Relaxed point defects in NiAlIO6 (P42nm)

Each is one defect in a periodic cell, named by the atoms that it adds and removes. Nearby atoms may have rearranged, and its site needn't be the most stable one. Unless it was free, the lattice is the bulk crystal's, which may come from another functional.

One O vacancy (Al12I12Ni12O71), relaxed in r2SCAN:
107
Lattice="4.524 0 8.832 4.524 -9.0477 0 13.5719 -9.0477 -8.832" pbc="T T T"
I 15.814 -15.852 -7.381
O 14.502 -12.668 -7.315
O 12.656 -9.959 -7.306
O 14.912 -14.944 -6.009
O 14.93 -10.426 -5.996
O 12.183 -7.706 -6.009
Al 13.563 -13.568 -5.935
Al 13.589 -9.041 -5.913
O 18.96 -17.228 -4.532
O 17.26 -14.441 -4.421
O 14.419 -12.741 -4.435
Ni 11.357 -11.254 -4.408
Ni 15.838 -11.329 -4.41
O 12.773 -9.848 -4.368
O 9.868 -8.195 -4.429
Ni 11.292 -6.789 -4.416
O 8.192 -5.362 -4.433
I 13.564 -13.565 -2.963
I 9.041 -9.046 -2.955
O 14.889 -14.905 -2.899
I 18.093 -13.6 -2.945
O 16.783 -12.254 -2.892
O 12.232 -12.229 -2.894
O 14.957 -10.452 -2.892
O 10.378 -10.378 -2.891
I 13.652 -8.968 -2.914
O 7.691 -7.71 -2.892
O 12.162 -7.671 -2.892
O 19.403 -15.024 -2.822
O 17.174 -14.469 -1.555
O 14.475 -12.688 -1.565
O 19.034 -12.703 -1.577
O 17.213 -9.977 -1.557
O 8.135 -9.949 -1.57
O 9.918 -8.14 -1.561
O 8.138 -5.423 -1.574
O 5.461 -3.586 -1.576
Al 20.548 -15.652 -1.496
Al 11.342 -11.272 -1.506
Al 15.82 -11.328 -1.536
O 12.644 -9.975 -1.54
Al 6.796 -6.775 -1.519
Al 11.288 -6.798 -1.54
O 21.168 -16.698 -0.051
O 19.499 -15.02 -0.051
Ni 18.091 -13.568 -0.003
O 12.143 -12.164 0.017
O 16.672 -12.142 -0.012
O 10.45 -10.474 0.017
O 14.985 -10.441 -0.022
Ni 9.037 -9.053 0.008
Ni 13.495 -9.121 0.025
O 7.627 -7.629 -0.012
O 12.165 -7.641 -0.023
O 10.465 -5.955 -0.014
O 5.949 -5.933 -0.012
Ni 4.558 -4.494 0.01
Ni 9.047 -4.528 0.001
O 3.117 -3.106 -0.008
O 1.422 -1.427 -0.008
Ni 0.006 -0.004 0
O 17.168 -14.491 1.518
O 14.494 -12.634 1.521
I 11.293 -11.324 1.473
I 15.837 -11.292 1.456
O 8.123 -9.973 1.537
O 5.442 -8.119 1.509
O 9.978 -8.136 1.527
O 14.462 -8.138 1.492
I 6.786 -6.787 1.456
I 11.311 -6.79 1.451
O 3.593 -5.467 1.505
O 8.128 -5.445 1.524
O 5.435 -3.611 1.548
I 2.265 -2.272 1.463
O 12.636 -9.983 1.552
O 16.748 -12.191 2.837
O 14.942 -10.383 2.844
O 7.702 -7.677 2.836
O 12.208 -7.689 2.842
O 5.893 -5.876 2.836
O 10.405 -5.882 2.833
O 3.17 -3.184 2.844
O 10.396 -10.416 2.861
Al 9.041 -9.045 2.905
Al 13.565 -9.047 2.91
Al 4.517 -4.549 2.907
Al 9.049 -4.524 2.888
O 7.683 -3.172 2.853
O 14.449 -12.692 4.374
O 12.716 -9.892 4.409
O 9.856 -8.179 4.427
Ni 6.778 -6.8 4.42
Ni 11.305 -6.782 4.414
O 8.224 -5.351 4.433
O 5.401 -3.732 4.428
Ni 6.783 -2.269 4.427
O 3.674 -0.844 4.415
I 9.108 -4.464 5.848
O 10.385 -10.388 5.948
I 9.034 -9.059 5.888
O 10.402 -5.838 5.936
O 7.735 -3.167 5.941
O 7.611 -7.747 6.008
O 9.928 -8.12 7.254
O 8.222 -5.352 7.26
Al 6.793 -2.259 7.319

One Al vacancy (Al11I12Ni12O72, net moment 1.9 μB), relaxed in r2SCAN:
107
Lattice="4.524 0 8.832 4.524 -9.0477 0 13.5719 -9.0477 -8.832" pbc="T T T"
Ni 13.602 -9.051 -8.73
I 15.834 -15.842 -7.354
O 14.501 -12.689 -7.311
O 12.578 -9.992 -7.348
O 14.996 -10.463 -5.976
O 14.892 -14.932 -5.942
Al 13.533 -13.529 -5.942
O 12.085 -7.63 -5.86
Ni 15.794 -15.808 -4.452
O 17.252 -14.422 -4.424
O 14.417 -12.72 -4.435
Ni 11.312 -11.289 -4.432
Ni 15.842 -11.302 -4.445
O 9.875 -8.195 -4.434
O 8.187 -5.355 -4.433
O 18.995 -17.206 -4.334
O 12.679 -9.956 -4.286
O 14.944 -14.947 -2.969
I 13.563 -13.562 -2.982
I 18.1 -13.574 -2.956
I 9.041 -9.047 -2.958
I 13.588 -9.042 -3.038
O 19.444 -14.911 -2.871
O 12.224 -12.233 -2.883
O 16.764 -12.222 -2.912
O 10.377 -10.392 -2.89
O 14.935 -10.397 -2.883
O 7.702 -7.711 -2.898
O 12.196 -7.665 -2.944
O 17.189 -14.468 -1.574
O 14.5 -12.718 -1.604
O 18.994 -12.669 -1.568
O 8.144 -9.949 -1.57
O 9.948 -8.145 -1.578
O 8.19 -5.45 -1.603
O 5.423 -3.615 -1.577
Al 20.351 -15.846 -1.494
Al 11.314 -11.293 -1.515
Al 15.831 -11.307 -1.524
O 12.676 -9.891 -1.532
O 17.213 -9.949 -1.531
O 14.433 -8.146 -1.524
Al 6.793 -6.784 -1.512
Al 11.323 -6.799 -1.537
O 14.926 -10.515 -0.056
O 21.208 -16.694 0.027
O 19.515 -14.991 0.017
Ni 13.581 -13.576 -0.005
Ni 18.083 -13.563 0.002
O 12.159 -12.15 -0.022
O 16.644 -12.195 -0.043
O 10.458 -10.467 -0.014
Ni 13.567 -9.053 -0.043
Ni 9.047 -9.041 0.001
O 7.68 -7.597 -0.033
O 12.154 -7.628 -0.021
O 5.99 -5.888 -0.039
O 10.47 -5.947 -0.025
Ni 4.532 -4.527 0
O 3.111 -3.111 0.001
O 1.421 -1.427 0.01
I 11.31 -11.312 1.446
I 15.842 -11.283 1.432
I 6.779 -6.795 1.446
O 17.18 -14.502 1.521
O 14.497 -12.654 1.514
O 8.153 -9.967 1.52
O 12.654 -9.946 1.472
O 14.461 -8.153 1.473
O 5.472 -8.068 1.478
O 9.977 -8.129 1.524
I 11.309 -6.788 1.451
O 3.61 -5.465 1.526
O 8.132 -5.438 1.523
O 5.462 -3.606 1.52
I 2.273 -2.271 1.487
O 16.704 -12.222 2.845
O 10.429 -10.397 2.839
O 14.892 -10.431 2.845
O 12.215 -7.693 2.836
O 10.411 -5.887 2.84
O 3.214 -3.21 2.842
O 7.705 -3.139 2.837
Al 13.576 -9.065 2.884
Al 9.033 -9.037 2.908
O 7.706 -7.671 2.852
O 5.91 -5.867 2.853
Al 4.548 -4.549 2.898
Al 9.057 -4.52 2.885
O 14.414 -12.727 4.411
O 12.726 -9.891 4.405
O 9.889 -8.207 4.427
Ni 6.781 -6.801 4.43
Ni 11.303 -6.792 4.413
O 8.201 -5.371 4.406
O 5.385 -3.697 4.414
Ni 6.787 -2.262 4.418
O 3.695 -0.854 4.427
I 9.055 -9.051 5.907
O 10.392 -5.863 5.942
I 9.046 -4.526 5.876
O 7.703 -3.186 5.946
O 10.394 -10.393 5.953
O 7.712 -7.709 5.971
O 9.962 -8.148 7.287
O 8.145 -5.431 7.267
Al 6.786 -2.264 7.334
